Relaxed structures: P-3m1 HfS2(0001) on C2/m AlNbO4(110)

7 cells of HfS2(0001) on 2 of AlNbO4(110), with [1-100] along [1-10]; the film is strained by +2.1% and −3.8% in the plane and +1.0% along its normal. The learned potential PET-MAD placed the film on the substrate, for up to three pairs of terminations. DFT then relaxed up to 6 Å on each side of the interface, with the rest of the substrate held and the rest of the film rigid, and the same atoms of each slab alone.

The interface (24 Al, 28 Hf, 24 Nb, 96 O and 56 S atoms), relaxed in r2SCAN+rVV10:
228
Lattice="6.338 0 0 -2.5544 12.3732 0 0 0 57.6" pbc="T T F"
O 3.994 6.161 7.204
O -0.452 12.348 7.204
O 3.838 2.087 7.559
O -0.608 8.274 7.559
O -0.446 4.483 7.676
O 1.446 10.669 7.676
Al 3.798 0.165 7.848
Al -0.648 6.352 7.848
O 5.607 0.463 7.962
O 1.16 6.65 7.962
Nb 5.616 2.739 8.126
Nb 1.17 8.925 8.126
O 1.046 2.178 8.575
O 2.938 8.364 8.575
Nb 2.882 6.098 8.657
Nb -1.564 12.285 8.657
O 2.7 4.307 8.912
O -1.747 10.494 8.912
Al 2.753 2.523 9.148
Al -1.693 8.71 9.148
O 2.998 0.585 9.445
O 4.89 6.772 9.445
O 4.809 2.817 9.774
O 0.363 9.004 9.774
O 0.851 0.338 10.706
O 2.743 6.524 10.706
O 2.631 2.526 11.052
O 4.523 8.712 11.052
Al 2.703 0.57 11.303
Al 4.595 6.756 11.303
O 4.781 4.952 11.557
O 0.335 11.138 11.557
Nb 4.639 3.178 11.693
Nb 0.193 9.364 11.693
O 4.465 0.881 11.835
O 0.019 7.067 11.835
O -0.02 2.6 12.214
O 1.872 8.786 12.214
Nb 6.158 0.302 12.384
Nb 1.712 6.489 12.384
O 1.577 4.705 12.512
O 3.469 10.892 12.512
Al 1.725 2.892 12.73
Al 3.617 9.078 12.73
O 1.836 0.944 12.95
O 3.728 7.13 12.95
O 3.573 3.113 13.285
O -0.873 9.3 13.285
O 6.104 0.693 14.304
O 1.658 6.879 14.304
O 1.504 2.862 14.639
O 3.396 9.049 14.639
Al 1.615 0.914 14.859
Al 3.507 7.101 14.859
O 3.654 5.287 15.078
O -0.792 11.474 15.078
Nb 3.519 3.504 15.206
Nb -0.927 9.69 15.206
O 3.36 1.206 15.375
O -1.087 7.393 15.375
O 5.206 2.94 15.785
O 0.759 9.126 15.785
Nb 5.046 0.642 15.954
Nb 0.6 6.829 15.954
O 0.465 5.045 16.082
O 2.357 11.232 16.082
Al 0.613 3.232 16.3
Al 2.504 9.418 16.3
O 0.724 1.284 16.521
O 2.616 7.471 16.521
O 2.461 3.453 16.855
O -1.985 9.64 16.855
O 4.992 1.033 17.874
O 0.546 7.219 17.874
O 0.391 3.202 18.209
O 2.283 9.389 18.209
Al 0.502 1.254 18.429
Al 2.394 7.441 18.429
O 2.542 5.627 18.648
O -1.904 11.814 18.648
Nb 2.407 3.844 18.776
Nb -2.039 10.03 18.776
O 2.247 1.546 18.945
O 4.139 7.733 18.945
O 4.093 3.28 19.355
O -0.353 9.466 19.355
Nb 3.934 0.982 19.524
Nb -0.512 7.169 19.524
O -0.647 5.386 19.652
O 1.245 11.572 19.652
Al -0.5 3.572 19.871
Al 1.392 9.758 19.871
O 5.949 1.624 20.091
O 1.503 7.811 20.091
O 1.349 3.793 20.425
O 3.241 9.98 20.425
O 3.88 1.373 21.445
O -0.566 7.559 21.445
O -0.721 3.542 21.779
O 1.171 9.729 21.779
Al 5.728 1.595 21.999
Al 1.282 7.781 21.999
O 1.43 5.967 22.218
O 3.321 12.154 22.218
Nb 1.295 4.184 22.346
Nb 3.186 10.371 22.346
O 1.133 1.884 22.484
O 3.022 8.07 22.479
O 2.989 3.607 22.902
O -1.459 9.792 22.904
Nb 4.7 7.502 23.042
Nb 2.812 1.322 23.06
O 4.573 5.724 23.169
O 0.124 11.917 23.184
Al 4.752 3.917 23.418
Al 0.303 10.109 23.424
O 4.827 1.957 23.683
O 0.373 8.146 23.674
O 0.263 4.136 24.018
O 2.151 10.333 24.018
O 2.635 1.684 24.985
O 4.517 7.845 24.964
O 4.474 3.914 25.267
O 0.02 10.095 25.28
Al 4.696 1.954 25.586
Al 0.248 8.14 25.568
O 4.753 0.166 25.811
O 0.325 6.355 25.775
Nb 0.148 4.565 26.025
Nb 2.033 10.743 26.037
O 1.966 8.491 26.125
O 0.074 2.3 26.185
Nb 3.723 7.945 26.63
Nb 1.844 1.748 26.672
O 1.865 4.021 26.725
Al 3.662 4.332 26.845
O 3.747 10.191 26.755
Al -0.778 10.487 26.892
O 3.44 6.192 27.023
O -0.971 12.35 26.977
O -0.799 8.565 27.142
O 3.658 2.411 27.159
O 5.359 4.573 27.48
O 0.932 10.687 27.51
S 2.171 8.578 29.698
S 2.332 12.228 29.74
S 1.766 1.595 29.767
S 1.974 5.058 29.825
S -1.139 6.816 29.815
S -1.016 10.384 29.755
S 5.05 3.322 29.892
Hf 1.161 10.434 31.059
Hf 0.968 6.88 31.201
Hf -1.952 12.179 31.232
Hf 3.89 1.581 31.259
Hf 0.785 3.357 31.311
Hf 4.052 5.101 31.312
Hf 4.235 8.619 31.256
S 0.026 8.722 32.615
S 3.196 10.436 32.629
S 0.167 12.166 32.623
S 5.987 1.571 32.724
S 2.889 3.341 32.747
S -0.165 5.175 32.731
S 3.046 6.926 32.711
S 1.721 1.651 35.683
S 4.978 3.418 35.683
S 1.897 5.186 35.683
S -1.184 6.954 35.683
S 2.072 8.721 35.683
S -1.009 10.489 35.683
S 2.248 12.256 35.683
Hf 3.815 1.676 37.133
Hf 0.734 3.444 37.133
Hf 3.99 5.211 37.133
Hf 0.909 6.979 37.133
Hf 4.166 8.747 37.133
Hf 1.085 10.514 37.133
Hf -1.996 12.282 37.133
S 5.915 1.701 38.584
S 2.833 3.468 38.584
S -0.248 5.236 38.584
S 3.009 7.003 38.584
S -0.072 8.771 38.584
S 3.184 10.539 38.584
S 0.103 12.306 38.584
S 1.721 1.651 41.627
S 4.978 3.418 41.627
S 1.897 5.186 41.627
S -1.184 6.954 41.627
S 2.072 8.721 41.627
S -1.009 10.489 41.627
S 2.248 12.256 41.627
Hf 3.815 1.676 43.078
Hf 0.734 3.444 43.078
Hf 3.99 5.211 43.078
Hf 0.909 6.979 43.078
Hf 4.166 8.747 43.078
Hf 1.085 10.514 43.078
Hf -1.996 12.282 43.078
S 5.915 1.701 44.529
S 2.833 3.468 44.529
S -0.248 5.236 44.529
S 3.009 7.003 44.529
S -0.072 8.771 44.529
S 3.184 10.539 44.529
S 0.103 12.306 44.529
S 1.671 1.743 47.54
S 4.928 3.511 47.54
S 1.846 5.279 47.54
S -1.235 7.046 47.54
S 2.022 8.814 47.54
S -1.059 10.581 47.54
S 2.197 12.349 47.54
Hf 0.508 0.007 48.989
Hf 3.764 1.775 48.989
Hf 0.683 3.542 48.989
Hf 3.94 5.31 48.989
Hf 0.859 7.077 48.989
Hf 4.116 8.845 48.989
Hf 1.034 10.613 48.989
S 2.603 0.026 50.441
S 5.86 1.794 50.441
S 2.779 3.562 50.441
S -0.303 5.329 50.441
S 2.954 7.097 50.441
S -0.127 8.864 50.441
S 3.13 10.632 50.441

The strained slab of P-3m1 HfS2(0001) alone (28 Hf and 56 S atoms), relaxed in r2SCAN+rVV10:
84
Lattice="6.338 0 0 -2.5544 12.3732 0 0 0 34.56" pbc="T T F"
S 1.786 1.541 6.949
S 1.96 5.077 6.95
S -1.12 6.843 6.949
S 2.135 8.611 6.949
S -0.944 10.379 6.947
S 2.312 12.148 6.948
S 5.045 3.309 6.951
Hf 3.886 1.564 8.402
Hf 0.805 3.332 8.402
Hf 4.061 5.099 8.4
Hf 0.979 6.867 8.403
Hf 4.235 8.635 8.4
Hf 1.155 10.403 8.403
Hf -1.926 12.169 8.4
S 5.979 1.593 9.849
S 3.073 6.898 9.848
S -0.007 8.666 9.849
S 3.248 10.432 9.849
S 2.898 3.362 9.85
S -0.186 5.129 9.851
S 0.167 12.201 9.85
S 1.716 1.665 12.854
S 4.973 3.432 12.854
S 1.892 5.2 12.854
S -1.189 6.967 12.854
S 2.068 8.735 12.854
S -1.014 10.502 12.854
S 2.243 12.27 12.854
Hf 3.81 1.69 14.304
Hf 0.729 3.458 14.304
Hf 3.986 5.225 14.304
Hf 0.905 6.993 14.304
Hf 4.161 8.76 14.304
Hf 1.08 10.528 14.304
Hf -2.001 12.296 14.304
S 5.91 1.714 15.755
S 2.829 3.482 15.755
S -0.253 5.25 15.755
S 3.004 7.017 15.755
S -0.077 8.785 15.755
S 3.18 10.552 15.755
S 0.099 12.32 15.755
S 1.716 1.665 18.799
S 4.973 3.432 18.799
S 1.892 5.2 18.799
S -1.189 6.967 18.799
S 2.068 8.735 18.799
S -1.014 10.502 18.799
S 2.243 12.27 18.799
Hf 3.81 1.69 20.249
Hf 0.729 3.458 20.249
Hf 3.986 5.225 20.249
Hf 0.905 6.993 20.249
Hf 4.161 8.76 20.249
Hf 1.08 10.528 20.249
Hf -2.001 12.296 20.249
S 5.91 1.714 21.7
S 2.829 3.482 21.7
S -0.253 5.25 21.7
S 3.004 7.017 21.7
S -0.077 8.785 21.7
S 3.18 10.552 21.7
S 0.099 12.32 21.7
S 1.666 1.757 24.711
S 4.923 3.525 24.711
S 1.842 5.292 24.711
S -1.24 7.06 24.711
S 2.017 8.828 24.711
S -1.064 10.595 24.711
S 2.193 12.363 24.711
Hf 0.503 0.021 26.16
Hf 3.76 1.788 26.16
Hf 0.678 3.556 26.16
Hf 3.935 5.324 26.16
Hf 0.854 7.091 26.16
Hf 4.111 8.859 26.16
Hf 1.03 10.626 26.16
S 2.598 0.04 27.613
S 5.855 1.808 27.613
S 2.774 3.575 27.613
S -0.307 5.343 27.613
S 2.95 7.11 27.613
S -0.132 8.878 27.613
S 3.125 10.646 27.613
